Relaxed structures from a DFT study of F at the coincidence interface of W(110) with N-terminated TiN(111)

They can include metastable forms and reference structures, such as a clean host or a free molecule. Learned potentials proposed many of the starting structures, and made any amorphous part.

A periodic cell (FN52Ti39W82), relaxed in r2SCAN with the first 40 atoms held:
174
Lattice="7.3182 2.5874 0 -1.8296 12.9369 0 -1.0014 -1.0254 21.429" pbc="T T T"
Ti -0.593 3.529 17.448
Ti 3.816 6.136 17.428
Ti 0.893 6.17 17.417
Ti -0.59 8.698 17.435
Ti 2.336 8.727 17.384
Ti 5.276 8.752 17.398
Ti 2.371 3.548 17.477
Ti -2.149 11.239 17.524
Ti 0.824 11.266 17.496
Ti 3.778 11.281 17.465
Ti 1.041 0.898 17.59
Ti 4.048 0.95 17.672
Ti 5.377 3.429 17.729
N -2.055 7.803 18.638
N 2.313 10.326 18.609
N -0.628 10.275 18.653
N -0.226 -0.154 18.838
N -0.554 5.393 18.803
N 2.304 5.409 18.821
N 0.978 7.902 18.764
N 3.89 7.937 18.781
N 0.805 12.801 18.813
N 3.753 12.804 18.762
N 0.683 2.84 18.884
N 5.158 5.411 18.857
N 3.524 2.846 18.96
W -0.683 11.683 20.139
W 3.881 14.3 20.14
W -0.757 3.786 20.211
W 2.034 3.805 20.235
W -1.883 6.326 20.169
W 0.926 6.328 20.184
W 3.754 6.349 20.193
W 2.668 8.919 20.185
W 1.971 11.597 20.199
W 0.138 1.274 20.303
W 2.918 1.257 20.311
W -0.006 8.993 20.294
W 4.622 11.542 20.296
W 4.753 3.864 20.356
W 1.077 6.162 1.046
W 0.159 8.731 1.025
W 2.897 8.729 1.032
W 5.637 8.744 1.034
W 4.732 11.331 1.006
W -0.75 11.372 1.002
W 1.997 11.351 0.999
W 3.852 13.955 1.042
W 0.224 1.008 1.096
W 2.046 3.598 1.089
W 4.798 3.593 1.114
W 3.836 6.174 1.065
W 6.608 6.193 1.105
W 1.121 13.94 1.08
W 1.131 2.3 3.326
W 3.879 2.295 3.322
W 6.627 2.292 3.311
W 0.187 4.888 3.312
W 2.94 4.888 3.316
W 5.696 4.89 3.324
W -0.749 7.468 3.29
W 2.002 7.467 3.29
W 4.749 7.473 3.308
W 1.101 10.056 3.278
W 3.832 10.055 3.291
W 0.221 12.638 3.3
W 2.961 12.637 3.301
W 5.687 12.64 3.281
W 0.238 1.012 5.541
W 2.99 0.999 5.549
W -0.705 3.598 5.549
W 2.051 3.594 5.544
W 4.806 3.599 5.539
W 1.111 6.169 5.533
W 3.86 6.179 5.538
W 0.205 8.749 5.513
W 2.943 8.761 5.533
W 5.68 8.755 5.54
W -0.678 11.356 5.526
W 2.06 11.353 5.55
W 3.897 13.937 5.542
W 4.782 11.344 5.567
W 1.226 2.31 7.792
W 3.971 2.332 7.771
W 6.721 2.35 7.768
W 0.211 4.861 7.811
W 2.99 4.876 7.801
W 5.766 4.889 7.796
W -0.747 7.437 7.777
W 2 7.424 7.773
W 4.756 7.456 7.804
W 1.127 10.012 7.75
W 3.878 10.021 7.83
W -1.528 10.119 7.763
W 0.339 12.678 7.805
W 3.035 12.68 7.863
F 3.608 11.354 9.379
W 1.06 6.112 10.04
W 3.923 6.059 10.043
W 0.865 0.872 10.087
W -0.502 3.466 10.063
W 2.384 3.468 10.076
W 5.289 3.476 10.085
W -0.592 8.646 10.118
W 2.469 8.648 10.057
W 5.462 8.679 10.084
W 0.752 11.198 10.143
W 1.966 13.902 10.121
W 5.014 13.868 10.121
N 3.913 7.819 11.316
N 0.915 7.856 11.309
N 2.222 10.42 11.322
N 5.276 10.422 11.331
N -0.763 10.49 11.328
N -0.531 0.084 11.424
N 0.949 2.614 11.394
N 3.866 2.67 11.428
N -0.447 5.209 11.351
N 2.449 5.212 11.363
N 5.354 5.208 11.384
N 0.576 13.028 11.39
N 3.562 13.114 11.374
Ti 3.754 9.648 12.459
Ti 2.226 12.139 12.514
Ti 5.11 12.13 12.466
Ti -0.567 6.959 12.555
Ti 2.374 6.985 12.588
Ti 5.322 6.957 12.619
Ti 0.757 9.587 12.57
Ti -0.466 1.771 12.703
Ti 2.473 1.77 12.709
Ti 5.414 1.803 12.673
Ti 0.949 4.351 12.654
Ti 3.898 4.36 12.693
Ti -0.77 12.167 12.682
N 2.322 8.707 13.735
N -0.525 3.507 13.839
N 0.924 6.099 13.792
N 3.852 6.101 13.81
N -0.664 8.694 13.763
N 5.275 8.699 13.75
N -2.224 11.273 13.819
N 0.757 11.29 13.791
N 3.711 11.295 13.751
N 1.007 0.921 13.886
N 2.435 3.506 13.867
N 5.375 3.514 13.892
N 2.142 13.862 13.851
Ti 0.874 7.822 15.018
Ti 3.829 7.824 15.021
Ti -0.702 10.399 15.034
Ti 2.268 10.394 14.992
Ti 5.237 10.411 14.997
Ti -0.444 0.071 15.149
Ti 0.968 2.639 15.094
Ti -0.544 5.234 15.058
Ti 2.383 5.247 15.067
Ti 5.33 5.225 15.096
Ti 0.694 12.996 15.092
Ti 3.642 12.994 15.055
Ti 3.921 2.649 15.165
N -0.591 6.985 16.208
N 2.359 6.984 16.229
N -2.131 9.542 16.242
N 0.828 9.562 16.211
N 3.78 9.571 16.197
N 0.91 4.39 16.3
N 5.292 6.986 16.26
N -0.728 12.126 16.324
N 2.233 12.146 16.296
N -0.496 1.759 16.407
N 2.484 1.763 16.397
N 5.447 1.764 16.381
N 3.894 4.365 16.369

A periodic cell (FN52Ti39W82), relaxed in r2SCAN with the first 40 atoms held:
174
Lattice="7.3182 2.5874 0 -1.8296 12.9369 0 -1.0014 -1.0254 21.429" pbc="T T T"
Ti -0.593 3.529 17.448
Ti 3.816 6.136 17.428
Ti 0.893 6.17 17.417
Ti -0.59 8.698 17.435
Ti 2.336 8.727 17.384
Ti 5.276 8.752 17.398
Ti 2.371 3.548 17.477
Ti -2.149 11.239 17.524
Ti 0.824 11.266 17.496
Ti 3.778 11.281 17.465
Ti 1.041 0.898 17.59
Ti 4.048 0.95 17.672
Ti 5.377 3.429 17.729
N -2.055 7.803 18.638
N 2.313 10.326 18.609
N -0.628 10.275 18.653
N -0.226 -0.154 18.838
N -0.554 5.393 18.803
N 2.304 5.409 18.821
N 0.978 7.902 18.764
N 3.89 7.937 18.781
N 0.805 12.801 18.813
N 3.753 12.804 18.762
N 0.683 2.84 18.884
N 5.158 5.411 18.857
N 3.524 2.846 18.96
W -0.683 11.683 20.139
W 3.881 14.3 20.14
W -0.757 3.786 20.211
W 2.034 3.805 20.235
W -1.883 6.326 20.169
W 0.926 6.328 20.184
W 3.754 6.349 20.193
W 2.668 8.919 20.185
W 1.971 11.597 20.199
W 0.138 1.274 20.303
W 2.918 1.257 20.311
W -0.006 8.993 20.294
W 4.622 11.542 20.296
W 4.753 3.864 20.356
W 1.065 6.162 1.047
W 0.145 8.729 1.023
W 2.882 8.729 1.034
W 5.624 8.742 1.032
W 4.719 11.33 1.003
W -0.764 11.374 1.002
W 1.981 11.351 0.999
W 3.837 13.954 1.043
W 0.21 1.008 1.098
W 2.935 1.004 1.082
W 2.032 3.598 1.091
W 4.785 3.594 1.115
W 3.822 6.173 1.064
W 6.595 6.192 1.104
W 1.105 2.297 3.329
W 3.851 2.292 3.323
W 6.601 2.291 3.314
W 0.163 4.886 3.312
W 2.916 4.886 3.318
W 5.672 4.888 3.326
W -0.773 7.465 3.284
W 1.974 7.467 3.296
W 4.726 7.47 3.307
W 1.069 10.056 3.284
W 3.801 10.052 3.286
W 0.195 12.634 3.307
W 2.929 12.636 3.294
W 5.662 12.639 3.279
W 2.945 0.997 5.549
W -0.736 3.589 5.548
W 2.02 3.596 5.542
W 4.771 3.597 5.543
W 1.073 6.172 5.537
W 3.826 6.18 5.543
W 5.643 8.749 5.526
W 0.163 8.756 5.532
W 2.895 8.752 5.533
W -0.718 11.349 5.55
W 4.742 11.335 5.52
W 3.859 13.94 5.527
W 0.207 0.999 5.552
W 2 11.341 5.565
W -1.674 10.006 7.748
W 1.174 2.32 7.782
W 3.926 2.342 7.771
W 6.693 2.32 7.802
W 0.179 4.866 7.802
W 2.957 4.878 7.799
W 5.74 4.884 7.799
W -0.802 7.418 7.765
W 1.952 7.446 7.795
W 4.719 7.441 7.807
W 1.086 10.026 7.833
W 3.77 10.019 7.771
W 2.994 12.706 7.777
W 0.244 12.681 7.864
F 0.713 11.334 9.389
W 1.045 6.079 10.029
W 5.489 8.713 10.04
W 0.864 0.956 10.111
W 5.267 3.449 10.077
W -0.507 3.468 10.069
W 2.392 3.479 10.076
W 3.933 6.056 10.052
W -0.481 8.642 10.07
W 2.551 8.68 10.1
W 3.776 11.221 10.128
W 5.114 13.78 10.138
W 2.068 13.859 10.125
N -0.448 5.221 11.345
N 0.986 7.836 11.306
N 3.961 7.811 11.339
N -0.734 10.427 11.335
N 2.327 10.427 11.344
N 5.29 10.454 11.312
N 3.611 13.063 11.344
N -0.522 0.069 11.39
N 0.96 2.659 11.42
N 3.868 2.652 11.421
N 2.454 5.219 11.371
N 5.361 5.193 11.384
N 0.619 13.107 11.39
Ti 0.818 9.651 12.472
Ti -0.713 12.134 12.532
Ti 2.173 12.132 12.493
Ti 5.344 6.946 12.624
Ti -0.563 6.994 12.568
Ti 2.399 6.981 12.603
Ti 3.812 9.572 12.567
Ti 5.145 12.169 12.595
Ti -0.451 1.763 12.699
Ti 2.488 1.788 12.692
Ti 5.445 1.802 12.695
Ti 0.964 4.355 12.67
Ti 3.91 4.354 12.684
N -0.616 8.714 13.742
N 2.34 8.704 13.748
N -0.508 3.5 13.843
N 0.918 6.112 13.782
N 3.866 6.094 13.815
N 5.315 8.69 13.779
N -2.193 11.286 13.816
N 0.767 11.298 13.774
N 3.71 11.29 13.784
N 2.154 13.858 13.837
N 1.024 0.912 13.862
N 2.447 3.518 13.88
N 5.388 3.497 13.878
Ti 0.886 7.838 15.005
Ti 3.846 7.818 15.036
Ti -0.682 10.403 15.024
Ti 2.291 10.398 14.991
Ti 5.252 10.415 15.014
Ti -0.431 0.054 15.133
Ti 0.973 2.655 15.101
Ti -0.541 5.235 15.064
Ti 2.389 5.246 15.069
Ti 5.344 5.215 15.088
Ti 0.7 13.01 15.087
Ti 3.648 12.985 15.062
Ti 3.933 2.643 15.162
N -0.577 6.987 16.213
N 2.364 6.988 16.231
N -2.119 9.547 16.239
N 0.835 9.567 16.212
N 3.787 9.57 16.2
N 0.914 4.395 16.303
N 5.298 6.976 16.263
N -0.722 12.128 16.32
N 2.234 12.147 16.296
N -0.487 1.75 16.4
N 2.487 1.765 16.392
N 5.452 1.766 16.381
N 3.898 4.365 16.369

A periodic cell (FN52Ti39W82), relaxed in r2SCAN with the first 40 atoms held:
174
Lattice="7.3182 2.5874 0 -1.8296 12.9369 0 -1.0014 -1.0254 21.429" pbc="T T T"
Ti -0.593 3.529 17.448
Ti 3.816 6.136 17.428
Ti 0.893 6.17 17.417
Ti -0.59 8.698 17.435
Ti 2.336 8.727 17.384
Ti 5.276 8.752 17.398
Ti 2.371 3.548 17.477
Ti -2.149 11.239 17.524
Ti 0.824 11.266 17.496
Ti 3.778 11.281 17.465
Ti 1.041 0.898 17.59
Ti 4.048 0.95 17.672
Ti 5.377 3.429 17.729
N -2.055 7.803 18.638
N 2.313 10.326 18.609
N -0.628 10.275 18.653
N -0.226 -0.154 18.838
N -0.554 5.393 18.803
N 2.304 5.409 18.821
N 0.978 7.902 18.764
N 3.89 7.937 18.781
N 0.805 12.801 18.813
N 3.753 12.804 18.762
N 0.683 2.84 18.884
N 5.158 5.411 18.857
N 3.524 2.846 18.96
W -0.683 11.683 20.139
W 3.881 14.3 20.14
W -0.757 3.786 20.211
W 2.034 3.805 20.235
W -1.883 6.326 20.169
W 0.926 6.328 20.184
W 3.754 6.349 20.193
W 2.668 8.919 20.185
W 1.971 11.597 20.199
W 0.138 1.274 20.303
W 2.918 1.257 20.311
W -0.006 8.993 20.294
W 4.622 11.542 20.296
W 4.753 3.864 20.356
W 1.089 6.163 1.048
W 0.171 8.73 1.027
W 2.909 8.729 1.034
W 5.651 8.743 1.033
W 2.009 11.348 1
W 4.747 11.329 1.007
W -0.737 11.371 1.002
W 3.865 13.953 1.041
W 0.236 1.006 1.095
W 2.057 3.598 1.089
W 4.811 3.59 1.112
W 3.848 6.173 1.064
W 6.622 6.191 1.104
W 1.133 13.938 1.078
W 1.153 2.299 3.323
W 3.901 2.295 3.318
W 6.651 2.292 3.309
W 0.207 4.889 3.312
W 2.962 4.888 3.315
W 5.718 4.889 3.321
W -0.72 7.47 3.297
W 2.024 7.469 3.296
W 4.776 7.471 3.301
W 1.123 10.053 3.282
W 3.861 10.053 3.285
W 0.245 12.636 3.298
W 2.984 12.637 3.294
W 5.717 12.639 3.288
W 0.268 1.012 5.534
W 3.017 1.005 5.539
W -0.673 3.593 5.543
W 2.079 3.598 5.544
W 4.834 3.594 5.538
W 1.145 6.171 5.545
W 3.894 6.174 5.532
W 2.986 8.75 5.512
W 5.722 8.761 5.541
W -0.649 11.35 5.537
W 2.096 11.354 5.529
W 3.936 13.935 5.538
W 0.242 8.755 5.561
W 4.835 11.353 5.554
W 1.255 10.107 7.743
W 1.248 2.31 7.787
W 4.014 2.323 7.775
W 6.754 2.341 7.762
W 0.246 4.872 7.808
W 3.022 4.867 7.807
W 5.795 4.887 7.795
W -0.648 7.423 7.837
W 2.056 7.439 7.781
W 4.803 7.431 7.782
W 3.916 10.02 7.767
W 0.357 12.701 7.769
W 3.116 12.682 7.813
W -1.512 10.084 7.85
F -0.815 8.795 9.359
W 3.938 6.089 10.046
W 5.404 8.643 10.047
W 0.887 0.897 10.095
W -0.513 3.457 10.053
W 2.384 3.468 10.07
W 5.282 3.463 10.083
W 1.041 6.087 10.07
W 2.359 8.654 10.106
W 0.655 11.293 10.113
W 1.97 13.828 10.095
W 4.912 13.913 10.128
W 3.733 11.204 10.168
N -0.482 5.213 11.331
N 0.911 7.824 11.324
N 3.85 7.837 11.316
N 5.193 10.401 11.316
N 2.198 10.495 11.304
N -0.529 0.101 11.431
N 0.941 2.625 11.394
N 3.855 2.63 11.403
N 2.453 5.2 11.368
N 5.351 5.202 11.377
N -0.803 10.535 11.353
N 0.572 13.043 11.422
N 3.515 13.056 11.387
Ti 0.738 9.549 12.437
Ti -0.625 7.049 12.45
Ti 5.166 12.146 12.492
Ti 2.372 6.955 12.572
Ti 5.301 6.961 12.606
Ti 3.703 9.582 12.561
Ti -0.476 1.778 12.715
Ti 2.461 1.78 12.714
Ti 5.406 1.789 12.695
Ti 0.929 4.36 12.652
Ti 3.884 4.359 12.677
Ti -0.797 12.168 12.656
Ti 2.173 12.176 12.664
N -0.657 8.705 13.73
N 5.26 8.701 13.739
N -0.537 3.515 13.836
N 0.888 6.108 13.761
N 3.858 6.088 13.82
N 2.278 8.686 13.754
N -2.233 11.279 13.832
N 0.728 11.279 13.794
N 3.705 11.287 13.767
N 0.997 0.935 13.9
N 2.419 3.514 13.862
N 5.366 3.504 13.881
N 2.129 13.873 13.875
Ti -0.558 5.239 15.044
Ti 0.865 7.821 15.002
Ti 3.817 7.811 15.03
Ti -0.706 10.408 15.026
Ti 2.252 10.39 15.002
Ti 5.217 10.408 14.998
Ti 0.956 2.652 15.103
Ti 2.38 5.245 15.063
Ti 5.327 5.226 15.095
Ti 0.682 13.017 15.111
Ti 3.637 12.981 15.06
Ti -0.454 0.077 15.154
Ti 3.917 2.634 15.154
N -0.596 6.987 16.205
N 2.348 6.982 16.224
N -2.129 9.54 16.242
N 0.817 9.557 16.214
N 3.774 9.566 16.196
N 0.904 4.4 16.297
N 5.287 6.983 16.257
N -0.732 12.124 16.324
N 2.228 12.146 16.3
N -0.5 1.76 16.407
N 2.477 1.773 16.402
N 5.444 1.766 16.386
N 3.891 4.362 16.366

A periodic cell (FN52Ti39W82), relaxed in r2SCAN with the first 40 atoms held:
174
Lattice="7.3182 2.5874 0 -1.8296 12.9369 0 -1.0014 -1.0254 21.429" pbc="T T T"
Ti -0.593 3.529 17.448
Ti 3.816 6.136 17.428
Ti 0.893 6.17 17.417
Ti -0.59 8.698 17.435
Ti 2.336 8.727 17.384
Ti 5.276 8.752 17.398
Ti 2.371 3.548 17.477
Ti -2.149 11.239 17.524
Ti 0.824 11.266 17.496
Ti 3.778 11.281 17.465
Ti 1.041 0.898 17.59
Ti 4.048 0.95 17.672
Ti 5.377 3.429 17.729
N -2.055 7.803 18.638
N 2.313 10.326 18.609
N -0.628 10.275 18.653
N -0.226 -0.154 18.838
N -0.554 5.393 18.803
N 2.304 5.409 18.821
N 0.978 7.902 18.764
N 3.89 7.937 18.781
N 0.805 12.801 18.813
N 3.753 12.804 18.762
N 0.683 2.84 18.884
N 5.158 5.411 18.857
N 3.524 2.846 18.96
W -0.683 11.683 20.139
W 3.881 14.3 20.14
W -0.757 3.786 20.211
W 2.034 3.805 20.235
W -1.883 6.326 20.169
W 0.926 6.328 20.184
W 3.754 6.349 20.193
W 2.668 8.919 20.185
W 1.971 11.597 20.199
W 0.138 1.274 20.303
W 2.918 1.257 20.311
W -0.006 8.993 20.294
W 4.622 11.542 20.296
W 4.753 3.864 20.356
W 1.049 6.163 1.046
W 0.13 8.731 1.023
W 2.868 8.728 1.032
W 5.61 8.743 1.032
W 4.704 11.33 1.002
W -0.781 11.374 1.003
W 1.966 11.353 0.997
W 3.821 13.957 1.044
W 0.192 1.01 1.1
W 2.918 1.005 1.083
W 2.018 3.599 1.091
W 4.768 3.595 1.116
W 3.807 6.173 1.063
W 6.578 6.193 1.106
W 1.074 2.296 3.329
W 3.823 2.291 3.327
W 6.57 2.288 3.32
W 0.136 4.885 3.312
W 2.888 4.885 3.32
W 5.644 4.885 3.329
W -0.803 7.465 3.287
W 1.948 7.465 3.294
W 4.699 7.469 3.306
W 1.037 10.054 3.278
W 3.774 10.051 3.28
W 0.161 12.635 3.3
W 2.901 12.636 3.293
W 5.627 12.64 3.284
W 2.901 1.005 5.535
W -0.771 3.593 5.546
W 1.981 3.598 5.543
W 1.039 6.174 5.541
W 3.792 6.173 5.543
W 0.115 8.748 5.529
W 2.859 8.745 5.519
W 5.605 8.753 5.527
W 1.959 11.336 5.522
W 4.702 11.342 5.537
W 0.158 0.998 5.553
W 4.735 3.585 5.556
W -0.783 11.34 5.56
W 3.816 13.931 5.557
W 1.124 2.335 7.777
W 3.888 2.314 7.803
W 0.146 4.87 7.799
W 2.928 4.875 7.8
W 5.689 4.895 7.792
W -0.845 7.436 7.779
W 1.913 7.438 7.802
W 4.684 7.446 7.798
W -1.702 10.027 7.844
W 0.973 10.017 7.765
W 3.723 10.003 7.755
W 2.84 12.589 7.75
W 0.188 12.699 7.784
W 6.594 2.331 7.861
F 5.132 13.901 9.396
W 1.052 6.07 10.035
W 5.483 8.687 10.015
W 0.96 0.916 10.122
W 2.368 3.447 10.07
W -0.504 3.481 10.069
W 5.259 3.534 10.102
W 3.924 6.062 10.055
W -0.382 8.671 10.113
W 2.583 8.741 10.057
W 0.815 11.215 10.133
W 3.863 11.21 10.093
W 2.173 13.771 10.135
N 1.039 7.825 11.331
N 3.962 7.825 11.327
N 5.362 10.441 11.298
N 2.324 10.469 11.339
N -0.485 0.158 11.396
N 0.961 2.642 11.413
N 3.872 2.636 11.389
N -0.443 5.231 11.351
N 2.458 5.204 11.371
N 5.368 5.24 11.409
N -0.619 10.426 11.363
N 3.632 13.014 11.357
N 0.671 13.051 11.355
Ti 5.499 1.782 12.541
Ti -0.771 12.133 12.518
Ti 5.196 12.241 12.498
Ti -0.544 6.992 12.585
Ti 2.42 6.971 12.608
Ti 5.359 6.954 12.636
Ti 0.865 9.579 12.583
Ti 3.817 9.604 12.571
Ti 2.212 12.17 12.626
Ti -0.44 1.783 12.687
Ti 2.511 1.785 12.71
Ti 0.978 4.349 12.664
Ti 3.925 4.346 12.681
N 1.035 0.91 13.85
N 0.932 6.106 13.787
N 3.882 6.089 13.818
N -0.6 8.711 13.756
N 2.38 8.696 13.776
N 5.307 8.703 13.77
N -2.184 11.295 13.799
N 0.764 11.295 13.809
N 3.758 11.31 13.764
N 2.185 13.873 13.837
N -0.498 3.516 13.856
N 2.459 3.502 13.866
N 5.402 3.492 13.856
Ti 0.906 7.829 15.022
Ti 3.85 7.822 15.042
Ti -0.659 10.407 15.023
Ti 2.308 10.402 15.009
Ti 5.265 10.431 15
Ti -0.425 0.065 15.122
Ti 0.983 2.649 15.1
Ti 3.944 2.63 15.146
Ti -0.535 5.237 15.066
Ti 2.401 5.237 15.062
Ti 5.348 5.229 15.092
Ti 0.705 13.002 15.099
Ti 3.668 12.992 15.054
N -0.573 6.992 16.215
N 2.372 6.979 16.235
N -2.112 9.553 16.24
N 0.843 9.566 16.215
N 3.801 9.573 16.206
N 0.917 4.395 16.303
N 5.302 6.981 16.266
N -0.723 12.129 16.32
N 2.244 12.153 16.292
N -0.485 1.753 16.396
N 2.491 1.765 16.393
N 5.458 1.77 16.378
N 3.905 4.358 16.365

A periodic cell (FN52Ti39W82), relaxed in r2SCAN with the first 40 atoms held:
174
Lattice="7.3182 2.5874 0 -1.8296 12.9369 0 -1.0014 -1.0254 21.429" pbc="T T T"
Ti -0.593 3.529 17.448
Ti 3.816 6.136 17.428
Ti 0.893 6.17 17.417
Ti -0.59 8.698 17.435
Ti 2.336 8.727 17.384
Ti 5.276 8.752 17.398
Ti 2.371 3.548 17.477
Ti -2.149 11.239 17.524
Ti 0.824 11.266 17.496
Ti 3.778 11.281 17.465
Ti 1.041 0.898 17.59
Ti 4.048 0.95 17.672
Ti 5.377 3.429 17.729
N -2.055 7.803 18.638
N 2.313 10.326 18.609
N -0.628 10.275 18.653
N -0.226 -0.154 18.838
N -0.554 5.393 18.803
N 2.304 5.409 18.821
N 0.978 7.902 18.764
N 3.89 7.937 18.781
N 0.805 12.801 18.813
N 3.753 12.804 18.762
N 0.683 2.84 18.884
N 5.158 5.411 18.857
N 3.524 2.846 18.96
W -0.683 11.683 20.139
W 3.881 14.3 20.14
W -0.757 3.786 20.211
W 2.034 3.805 20.235
W -1.883 6.326 20.169
W 0.926 6.328 20.184
W 3.754 6.349 20.193
W 2.668 8.919 20.185
W 1.971 11.597 20.199
W 0.138 1.274 20.303
W 2.918 1.257 20.311
W -0.006 8.993 20.294
W 4.622 11.542 20.296
W 4.753 3.864 20.356
W 1.036 6.163 1.045
W 0.118 8.731 1.021
W 2.856 8.729 1.031
W 5.597 8.743 1.031
W 4.691 11.332 1.001
W -0.794 11.377 1
W 1.953 11.353 0.998
W 3.807 13.957 1.044
W 0.177 1.011 1.103
W 2.903 1.008 1.083
W 2.002 3.6 1.093
W 4.753 3.597 1.116
W 3.793 6.174 1.065
W 6.566 6.193 1.106
W 1.05 2.296 3.334
W 3.793 2.288 3.331
W 6.54 2.289 3.312
W 0.111 4.884 3.314
W 2.864 4.883 3.322
W 5.613 4.885 3.328
W -0.826 7.464 3.285
W 1.925 7.464 3.292
W 4.676 7.468 3.306
W 1.012 10.053 3.273
W 3.749 10.05 3.28
W 0.136 12.636 3.301
W 2.87 12.637 3.297
W 5.601 12.638 3.279
W 0.115 1.008 5.539
W 1.008 6.168 5.54
W 3.759 6.177 5.541
W 6.51 6.184 5.544
W 0.083 8.741 5.517
W 2.825 8.749 5.516
W 5.574 8.756 5.53
W -0.815 11.339 5.521
W 1.93 11.341 5.535
W 4.659 11.336 5.534
W 2.863 0.994 5.568
W 1.947 3.587 5.556
W 4.691 3.583 5.558
W 3.756 13.925 5.561
W 0.942 10.008 7.744
W 0.048 12.593 7.745
W 1.081 2.309 7.808
W 6.538 2.337 7.792
W 0.116 4.869 7.798
W 2.884 4.881 7.798
W 5.641 4.912 7.784
W -0.883 7.435 7.792
W 1.878 7.439 7.791
W 4.652 7.45 7.796
W -1.809 10.02 7.771
W 3.685 10.016 7.763
W 3.793 2.329 7.854
W 2.839 12.618 7.855
F 2.246 13.886 9.395
W 1.044 6.072 10.037
W 2.587 8.71 10.013
W 5.487 8.676 10.021
W 1.057 0.818 10.128
W -0.524 3.447 10.063
W 2.353 3.532 10.094
W 5.345 3.507 10.117
W 3.922 6.079 10.06
W -0.346 8.752 10.081
W 0.868 11.2 10.107
W 3.982 11.24 10.129
W 5.179 13.799 10.148
N 1.045 7.838 11.313
N 3.972 7.839 11.332
N 5.422 10.426 11.328
N 2.401 10.463 11.297
N -0.445 0.098 11.365
N 0.959 2.62 11.38
N 3.904 2.733 11.4
N -0.44 5.219 11.351
N 2.462 5.248 11.395
N 5.368 5.223 11.403
N -0.643 10.468 11.378
N 0.683 13.003 11.372
N 3.756 13.004 11.389
Ti 5.432 1.78 12.534
Ti 2.252 12.241 12.522
Ti 2.562 1.772 12.553
Ti 5.375 6.945 12.635
Ti -0.523 6.983 12.59
Ti 2.438 6.981 12.613
Ti 0.878 9.611 12.58
Ti 3.83 9.601 12.589
Ti 5.232 12.168 12.619
Ti -0.42 1.775 12.704
Ti 0.988 4.345 12.661
Ti 3.935 4.369 12.674
Ti -0.733 12.169 12.652
N -0.485 3.498 13.844
N 2.471 3.496 13.845
N 5.411 3.492 13.847
N 0.949 6.103 13.788
N 3.89 6.108 13.832
N -0.559 8.705 13.782
N 2.371 8.708 13.767
N 5.322 8.698 13.773
N -2.19 11.291 13.836
N 0.809 11.315 13.791
N 3.767 11.306 13.777
N 2.187 13.881 13.82
N 1.064 0.925 13.851
Ti 0.91 7.832 15.025
Ti 3.853 7.825 15.041
Ti -0.643 10.407 15.043
Ti 2.322 10.421 14.993
Ti 5.285 10.42 15.019
Ti -0.425 0.055 15.137
Ti 0.996 2.636 15.081
Ti 3.948 2.64 15.138
Ti -0.525 5.229 15.061
Ti 5.358 5.226 15.092
Ti 2.406 5.252 15.066
Ti 0.724 13.008 15.091
Ti 3.689 12.993 15.053
N -0.563 6.983 16.219
N 2.377 6.984 16.237
N -2.104 9.551 16.245
N 0.858 9.568 16.22
N 3.804 9.577 16.208
N 0.923 4.387 16.298
N 5.305 6.982 16.266
N -0.712 12.135 16.317
N 2.248 12.158 16.294
N -0.481 1.754 16.397
N 2.496 1.769 16.389
N 5.456 1.77 16.379
N 3.907 4.359 16.361
